Relaxed surfaces of BTaSi11Nb11 (Cm)

Miller indices refer to the conventional cell with roughly a = 14.0 Å, b = 7.4 Å, c = 9.3 Å, beta = 131.8°. A slab's termination, or an adsorbate's site, needn't be the most stable one. Unless it was free, the lattice is the bulk crystal's, which may come from another functional.

A (42-1) slab (5 B, 55 Nb, 55 Si and 5 Ta atoms), relaxed in r2SCAN with the first 35 atoms held:
120
Lattice="7.9146 0 0 -0.3876 18.6038 0 0 0 25.6891" pbc="T T F"
Si 0.71 1.177 10.823
Si 4.605 4.29 10.842
Si 4.465 10.49 10.835
Si 0.463 13.58 10.83
Si 4.355 16.597 10.793
Si 0.514 7.393 10.903
Si 2.758 4.269 12.341
Si 6.806 1.168 12.36
B 6.84 7.444 12.408
Nb 4.333 14.552 12.444
Si 2.591 16.631 12.441
Nb 4.533 8.324 12.498
Nb 0.432 11.461 12.51
Si 6.704 13.51 12.524
Si 2.826 10.385 12.556
Nb 4.462 2.312 12.681
Nb 0.398 5.464 12.686
Nb 0.199 17.856 12.757
Ta 1.313 2.263 13.1
Nb 5.305 5.452 13.092
Nb 5.124 11.547 13.15
Nb 1.091 14.673 13.12
Nb 4.94 17.768 13.094
Nb 1.232 8.443 13.154
Si 6.775 9.469 13.239
Si 2.934 0.264 13.348
Si 6.885 3.362 13.28
Si 2.882 6.452 13.275
Si 2.742 12.653 13.268
Si 6.637 15.765 13.288
Si 0.924 12.643 14.806
Si 4.79 15.744 14.787
B 1.345 0.316 14.853
Nb 6.752 7.423 14.889
Si 5.01 9.503 14.886
Si 1.96 15.387 7.337
Si 2.093 9.151 7.417
Si 5.974 12.305 7.43
Si 5.822 18.435 7.366
Si 6.119 6.001 7.48
B 2.175 2.99 7.786
Nb 3.683 7.147 7.934
Nb 7.592 10.306 7.921
Nb 7.474 16.522 7.947
Nb 3.744 1.134 7.952
Si 6.186 2.087 8.029
Nb 7.782 4.036 7.975
Si 2.169 5.086 7.967
Si 6.058 8.293 8.029
Si 2.056 11.431 8.031
Nb 3.592 13.488 8.037
Si 1.921 17.639 8.044
Si 5.916 14.538 8.212
Nb 0.725 1.111 8.307
Nb 4.518 4.09 8.327
Nb 0.547 7.227 8.339
Nb 4.434 10.37 8.306
Nb 0.419 13.49 8.301
Ta 4.282 16.535 8.313
Si 4.497 8.303 9.954
Si 0.487 11.409 9.963
B 4.429 14.537 9.978
Nb 6.267 0.002 10.096
Si 4.678 2.05 10.067
Nb 2.253 3.12 10.13
Si 0.616 5.189 10.052
Nb 2.095 15.489 10.081
Si 0.409 17.537 10.073
Nb 2.084 9.383 10.19
Nb 5.933 12.559 10.183
Nb 6.108 6.321 10.264
Nb 3.088 0.066 10.635
Nb 6.962 3.183 10.601
Nb 2.924 6.307 10.585
Ta 6.837 9.407 10.577
Nb 2.888 12.577 10.602
Nb 6.71 15.559 10.628
Si 5.189 3.29 14.909
Si 1.192 6.4 14.915
Nb 6.883 1.24 15.052
Nb 2.806 4.369 15.064
Nb 2.62 10.679 15.193
Nb 6.494 13.762 15.172
Nb 2.429 16.922 15.174
Ta 3.34 13.743 15.548
Nb 7.316 16.927 15.523
Nb 3.645 1.305 15.583
Nb 7.546 4.42 15.567
Nb 3.521 7.543 15.572
Nb 7.376 10.638 15.55
Si 1.245 2.324 15.66
Si 5.122 5.522 15.685
Si 1.109 8.626 15.733
Si 4.946 11.727 15.72
Si 0.94 14.832 15.702
Si 4.847 17.897 15.714
Nb 1.319 0.285 17.284
Nb 1.104 12.718 17.345
Nb 5.222 3.449 17.407
Nb 1.178 6.55 17.416
Nb 5.036 9.748 17.408
B 3.455 11.785 17.364
Nb 4.909 15.799 17.364
Si 7.616 2.37 17.617
Nb 2.045 3.494 17.733
Si 3.584 5.517 17.684
Ta 5.95 6.599 17.744
Si 7.471 8.633 17.659
Si 7.324 14.754 17.682
Si 3.323 17.882 17.69
Nb 6.067 0.387 17.769
Nb 1.984 9.845 17.757
Nb 5.732 12.773 17.788
Nb 1.789 15.875 17.778
Si 3.37 13.775 18.239
Si 3.654 1.542 18.32
Si 7.558 4.641 18.331
Si 3.548 7.789 18.317
Si 7.435 10.886 18.337
Si 7.281 17.029 18.298

A (221) slab (5 B, 55 Nb, 55 Si and 5 Ta atoms), relaxed in r2SCAN with the first 35 atoms held:
120
Lattice="7.9149 0 0 0.387 18.6034 0 0 0 25.6856" pbc="T T F"
B 4.807 4.03 10.833
Si 0.959 13.453 10.785
Nb 2.695 15.528 10.809
Si 0.722 7.21 10.899
Si 4.78 10.307 10.877
Si 6.393 4.082 12.341
Si 2.435 0.981 12.406
Si 2.569 7.19 12.397
Si 6.595 10.295 12.419
Si 6.729 16.502 12.409
Nb 1.063 11.408 12.53
Si 2.707 13.481 12.451
Ta 5.079 14.505 12.537
Nb 4.77 2.084 12.589
Nb 0.882 5.183 12.587
Nb 4.939 8.277 12.568
Nb 1.238 17.498 12.596
Nb 4.048 5.108 12.938
Nb 7.932 2.039 12.997
Nb 4.244 17.472 12.997
Si 6.678 12.561 13.133
Si 6.454 6.325 13.231
Si 2.641 9.445 13.157
Nb 4.289 11.493 13.168
Nb 0.455 14.624 13.18
Si 6.217 0.082 13.345
Si 2.36 3.179 13.322
Nb 0.276 8.4 13.255
B 2.774 15.506 13.279
Si 0.15 0.062 14.842
Si 4.361 15.557 14.786
Si 4.176 3.167 14.864
Si 0.287 6.353 14.896
Si 4.309 9.374 14.855
Si 0.403 12.457 14.852
Si 3.355 12.054 7.343
Si 7.117 2.812 7.368
Si 3.219 5.92 7.388
Si 7.227 9.18 7.441
Si 7.375 15.151 7.377
Si 3.502 18.323 7.36
Nb 1.613 3.958 7.919
Nb 5.644 7.079 7.901
Ta 1.668 10.169 7.925
Nb 5.816 13.095 7.93
Nb 1.876 16.358 7.896
Nb 5.513 0.862 7.956
Si 7.175 5.075 7.993
Si 3.268 8.196 7.992
Si 3.385 14.313 8.037
Si 7.434 17.437 8.003
Si 3.169 1.984 8.069
Nb 0.771 0.917 8.283
Nb 0.854 7.157 8.314
Nb 4.944 10.232 8.334
B 7.316 11.166 8.295
Nb 0.95 13.172 8.263
Nb 5.032 16.397 8.272
Nb 4.787 4.061 8.405
Si 4.703 2.023 10.033
Si 0.783 5.059 9.97
Si 4.793 8.114 9.982
Si 0.87 11.221 9.981
Si 4.949 14.326 9.952
Si 1.071 17.416 9.979
Ta 7.11 3.035 10.101
Nb 7.184 9.204 10.147
Nb 3.306 12.309 10.129
Nb 7.368 15.408 10.11
Nb 3.486 18.533 10.116
Nb 3.253 6.022 10.164
Nb 6.277 6.013 10.506
Nb 2.436 9.192 10.507
Nb 6.467 12.288 10.503
Nb 2.418 3.106 10.631
Nb 6.664 18.581 10.612
Si 0.741 1.046 10.779
Si 5.044 16.552 10.768
Nb 6.552 4.281 15.042
Nb 2.511 1.165 15.083
Ta 2.643 7.388 15.063
Nb 6.738 10.371 15.085
Nb 2.767 13.545 15.112
Nb 6.778 16.647 15.101
Nb 2.043 16.642 15.424
Nb 1.865 10.381 15.502
Nb 5.941 13.575 15.488
Nb 5.728 1.229 15.568
Si 0.231 2.305 15.613
Nb 1.823 4.349 15.582
Si 4.258 5.408 15.614
Nb 5.932 7.456 15.591
Si 4.474 17.767 15.623
B 0.368 8.411 15.71
Si 4.338 11.548 15.721
Si 0.436 14.65 15.729
Nb 4.392 15.726 17.345
Ta 0.06 0.257 17.351
Nb 4.19 3.226 17.383
Nb 0.217 6.411 17.382
Nb 4.27 9.463 17.38
Nb 0.367 12.583 17.381
Si 1.85 8.412 17.47
Si 5.771 5.305 17.64
Nb 7.44 9.466 17.646
Nb 3.328 0.303 17.706
Si 1.734 2.247 17.659
Nb 7.209 3.195 17.739
Nb 3.411 6.432 17.731
Si 5.904 11.521 17.658
Si 1.989 14.664 17.666
Nb 7.536 15.816 17.748
Si 6.018 17.86 17.723
Nb 3.529 12.649 17.767
B 5.656 1.347 17.91
Si 1.911 10.647 18.249
Si 2.047 16.96 18.21
Si 1.767 4.502 18.313
Si 5.804 7.564 18.339
Si 5.944 13.807 18.261

A (110) slab (2 B, 22 Nb, 22 Si and 2 Ta atoms), relaxed in r2SCAN with the first 19 atoms held:
48
Lattice="7.9146 0 0 -2.4196 7.5359 0 0 0 26.4664" pbc="T T F"
Si 6.345 2.054 10.973
Nb 4.695 3.976 11.504
Si -1.626 6.007 11.569
Si 2.323 4.919 11.918
Nb 3.895 7.04 11.875
Nb 0.672 6.914 12.508
Si 4.672 1.438 12.553
Nb 2.301 2.449 12.815
Si 0.71 0.385 12.979
Nb 6.974 2.344 13.494
Si 0.559 4.417 13.487
Si 4.605 3.323 14.008
Nb 6.081 5.472 14.183
Si 4.387 7.413 14.43
Nb 2.908 5.28 14.474
Nb 4.462 0.855 15.105
Si 0.514 6.238 15.071
Si 2.758 2.817 15.418
Ta 1.313 0.673 15.486
Si 4.107 1.988 7.453
Nb 2.376 0.132 7.747
Si 0.01 0.904 7.786
Si 0.048 5.041 8.176
Nb 1.593 2.921 8.337
Nb 6.381 2.932 8.623
Si 3.95 3.884 8.835
Nb 5.573 5.95 9.095
Si 6.169 0.308 9.222
Ta 2.341 5.703 9.573
Si 0.015 6.672 10.018
Nb 3.876 1.323 10.056
Nb 0.837 1.221 10.5
B 2.409 3.28 10.51
Nb 0.055 4.109 10.845
Si 6.833 1.64 15.981
Nb 0.44 3.781 16.094
Nb 5.338 3.712 16.468
B -1.081 5.782 16.454
Nb 4.542 6.641 16.848
Si 2.996 4.574 17.201
Nb 1.208 6.46 17.44
Si 5.279 0.924 17.817
Nb 2.86 1.996 17.832
Si -1.148 7.395 18.114
Nb -0.265 2.03 18.29
Nb -1.071 4.827 18.606
Si 1.329 4.02 18.762
Si 5.11 2.942 19.033

A (10-1) slab (3 B, 33 Nb, 33 Si and 3 Ta atoms), relaxed in r2SCAN with the first 24 atoms held:
72
Lattice="7.4037 0 0 0 10.4293 0 0 0 27.5988" pbc="T T F"
Si 1.934 5.217 12.113
Si 5.47 5.217 12.113
Si 1.842 1.733 12.163
Si 5.562 1.733 12.163
Si 1.841 8.697 12.168
Si 5.562 8.697 12.168
Nb 0 6.909 12.75
Nb 3.702 6.994 12.749
Nb 3.702 0.002 12.773
Ta 3.702 3.442 12.751
Nb 0 3.513 12.752
Nb 0 0.001 12.879
Nb 1.668 1.694 14.767
Nb 5.736 1.694 14.767
Nb 1.981 5.209 14.753
Nb 5.423 5.209 14.753
Nb 1.655 8.739 14.775
Nb 5.748 8.739 14.775
Si 3.702 3.326 15.334
Si 0 3.591 15.348
Si 0 6.833 15.344
Si 3.702 7.106 15.329
Si 3.702 10.419 15.331
B 0 0.001 15.486
Si 1.856 3.498 7.479
Si 5.547 3.498 7.479
Si 1.851 6.945 7.468
Si 5.553 6.945 7.468
Si 1.849 10.422 7.457
Si 5.554 10.422 7.457
Nb 0 1.742 8.097
Nb 3.702 1.749 8.101
Nb 0 5.222 8.105
Ta 0 8.689 8.134
Nb 3.702 8.676 8.103
Nb 3.702 5.224 8.29
Nb 2.035 3.539 10.103
Nb 5.368 3.539 10.103
Nb 2.019 6.896 10.098
Nb 5.385 6.896 10.098
Nb 1.74 10.423 10.089
Nb 5.664 10.423 10.089
Si 0 1.881 10.648
Si 0 5.204 10.649
Si 3.702 1.639 10.675
Si 0 8.552 10.669
Si 3.702 8.783 10.679
B 3.702 5.218 10.823
Si 1.778 0.003 16.782
Si 5.625 0.003 16.782
Si 1.855 3.467 16.841
Si 5.549 3.467 16.841
Si 1.854 6.962 16.835
Si 5.55 6.962 16.835
Nb 3.702 1.691 17.434
Nb 0 1.755 17.418
Nb 3.702 5.217 17.369
Ta 0 8.679 17.425
Nb 3.702 8.733 17.433
Nb 0 5.216 17.476
Nb 1.958 3.562 19.431
Nb 5.445 3.562 19.431
Nb 1.948 6.872 19.42
Nb 5.456 6.872 19.42
Nb 1.813 10.422 19.399
Nb 5.591 10.422 19.399
B 3.702 5.212 19.614
Si 0 1.801 20.008
Si 0 8.629 20.023
Si 3.702 1.755 20.079
Si 0 5.214 20.145
Si 3.702 8.666 20.075
